Relaxed structures: In0.25Ga0.75As0.5625Sb0.4375/GaAs0.5625Sb0.4375 on GaAs0.5625Sb0.4375(110)

Each layer is strained to the substrate's lattice, and an alloy is one quasirandom cell.

Bulk In0.25Ga0.75As0.5625Sb0.4375, strained in its (110) plane (9 As, 12 Ga, 4 In and 7 Sb atoms), relaxed in r2SCAN+rVV10:
32
Lattice="8.2746 0 0 0 11.702 0 0 0 8.5267" pbc="T T T"
In 8.261 0.127 0.93
As 2.094 4.45 0.906
Ga 0.09 5.865 0.946
Ga 4.046 5.884 0.931
Ga 4.143 0.16 1.037
Sb 6.172 4.374 1.035
Sb 2.169 10.197 1.039
Sb 6.099 10.175 1.003
Sb 0.045 7.321 3.136
As 4.171 1.387 3.223
Sb 8.206 1.588 3.238
In 2.203 3.099 3.167
Sb 4.102 7.195 3.224
Ga 6.165 8.757 3.176
Ga 6.035 2.97 3.301
Ga 2.125 8.873 3.311
Ga 4.074 0.044 5.375
As 6.066 4.292 5.38
In 8.246 5.753 5.425
Sb 6.132 10.141 5.381
As 2.194 10.168 5.397
As 2.181 4.368 5.459
Ga 4.139 5.78 5.458
In 0.112 11.696 5.459
As 4.106 1.472 7.448
As 0.028 1.696 7.409
Ga 6.142 2.877 7.382
As 4.123 7.233 7.426
Ga 2.132 8.69 7.39
Ga 2.131 2.97 7.458
As 0.025 7.342 7.508
Ga 6.16 8.586 7.471

A superlattice of the two layers (36 As, 56 Ga, 8 In and 28 Sb atoms), relaxed in r2SCAN:
128
Lattice="8.2746 0 0 0 11.702 0 0 0 33.6196" pbc="T T T"
As 2.121 4.401 0.959
In 8.254 0.086 1.053
Ga 4.141 0.229 1.088
Ga 0.098 5.767 1.061
Ga 4.051 5.859 1.056
Sb 6.065 10.193 1.076
Sb 6.161 4.34 1.18
Sb 2.194 10.239 1.202
In 2.213 3.065 3.239
Sb 0.048 7.313 3.191
Ga 6.148 8.729 3.226
As 4.181 1.369 3.322
Sb 8.2 1.587 3.333
Sb 4.096 7.165 3.339
Ga 6.026 2.953 3.435
Ga 2.136 8.852 3.43
Sb 6.134 10.111 5.438
Ga 4.077 0.016 5.463
As 2.177 4.349 5.532
As 6.073 4.288 5.496
In 8.252 5.753 5.495
As 2.19 10.151 5.507
In 0.107 11.68 5.546
Ga 4.136 5.759 5.572
As 4.107 1.455 7.526
As 0.025 1.664 7.515
Ga 2.124 2.947 7.533
Ga 6.145 2.859 7.483
As 4.119 7.218 7.531
Ga 6.161 8.567 7.537
Ga 2.128 8.674 7.496
As 0.026 7.322 7.592
As 2.096 4.42 9.515
Ga 0.096 5.838 9.549
Ga 4.142 0.142 9.639
In 8.263 0.11 9.578
Ga 4.044 5.859 9.555
Sb 6.098 10.157 9.591
Sb 6.175 4.356 9.66
Sb 2.17 10.176 9.671
Sb 0.046 7.293 11.739
Ga 6.158 8.718 11.747
As 4.173 1.38 11.814
In 2.198 3.083 11.787
Sb 8.202 1.571 11.894
Ga 6.035 2.962 11.927
Sb 4.096 7.157 11.854
Ga 2.124 8.844 11.937
Sb 6.123 10.114 13.936
Ga 4.08 0.04 13.952
As 6.073 4.264 14.021
In 8.252 5.738 14.037
As 2.191 10.164 14.004
As 2.175 4.334 14.095
Ga 4.134 5.765 14.11
In 0.093 11.68 14.123
As 4.104 1.446 16.029
Ga 6.18 8.587 16.038
Ga 2.117 8.738 16.029
Ga 2.106 2.918 16.091
Ga 6.161 2.874 16.051
As 4.12 7.236 16.077
As 0.033 7.331 16.117
As 0.026 1.581 16.168
As 6.204 4.397 18.001
As 2.069 10.238 18.007
Ga 0.103 0.044 18.079
Ga 4.04 0.019 18.062
As 2.075 4.396 18.076
Ga 0.014 5.811 18.059
Ga 4.13 5.783 18.06
Sb 6.212 10.241 18.051
Ga 6.206 2.87 19.941
As 0.033 1.532 20.029
As 4.109 1.529 20.034
As 4.106 7.28 20.01
Ga 2.072 8.719 19.965
Ga 2.074 2.957 20.081
As 0.034 7.263 20.058
Ga 6.204 8.609 20.088
Ga 8.273 0.128 22.018
Ga 4.029 5.87 22.007
Ga 4.133 0.21 22.132
As 2.094 4.374 22.111
Sb 6.187 4.379 22.091
Ga 0.113 5.827 22.055
Sb 2.085 10.291 22.092
Sb 6.186 10.286 22.103
Sb 0.018 1.53 24.226
Ga 2.148 3.056 24.229
Sb 0.04 7.284 24.239
Sb 4.102 7.286 24.22
Ga 6.209 8.795 24.224
As 4.098 1.536 24.261
Ga 6.104 2.97 24.32
Ga 2.072 8.911 24.323
Ga 4.043 0.094 26.322
As 2.086 4.384 26.329
As 6.187 4.38 26.333
As 2.089 10.287 26.343
Sb 6.197 10.274 26.35
Ga 0.107 0.017 26.361
Ga 0.004 5.752 26.372
Ga 4.133 5.772 26.37
As 0.031 1.537 28.272
As 4.11 1.526 28.346
Ga 2.078 2.943 28.336
Ga 6.201 2.855 28.255
As 0.034 7.273 28.324
As 4.104 7.291 28.296
Ga 2.08 8.722 28.261
Ga 6.196 8.616 28.374
Ga 0.006 0.125 30.252
Ga 0.112 5.843 30.332
Ga 4.028 5.863 30.268
Ga 4.128 0.184 30.44
As 2.094 4.386 30.354
Sb 6.186 4.402 30.37
Sb 2.076 10.279 30.398
Sb 6.197 10.282 30.412
Sb 0.025 1.606 32.391
Ga 2.176 3.082 32.478
Sb 0.036 7.273 32.536
Sb 4.105 7.269 32.476
Ga 6.197 8.776 32.533
As 4.105 1.543 32.557
Ga 6.092 2.96 32.563
Ga 2.084 8.861 32.603
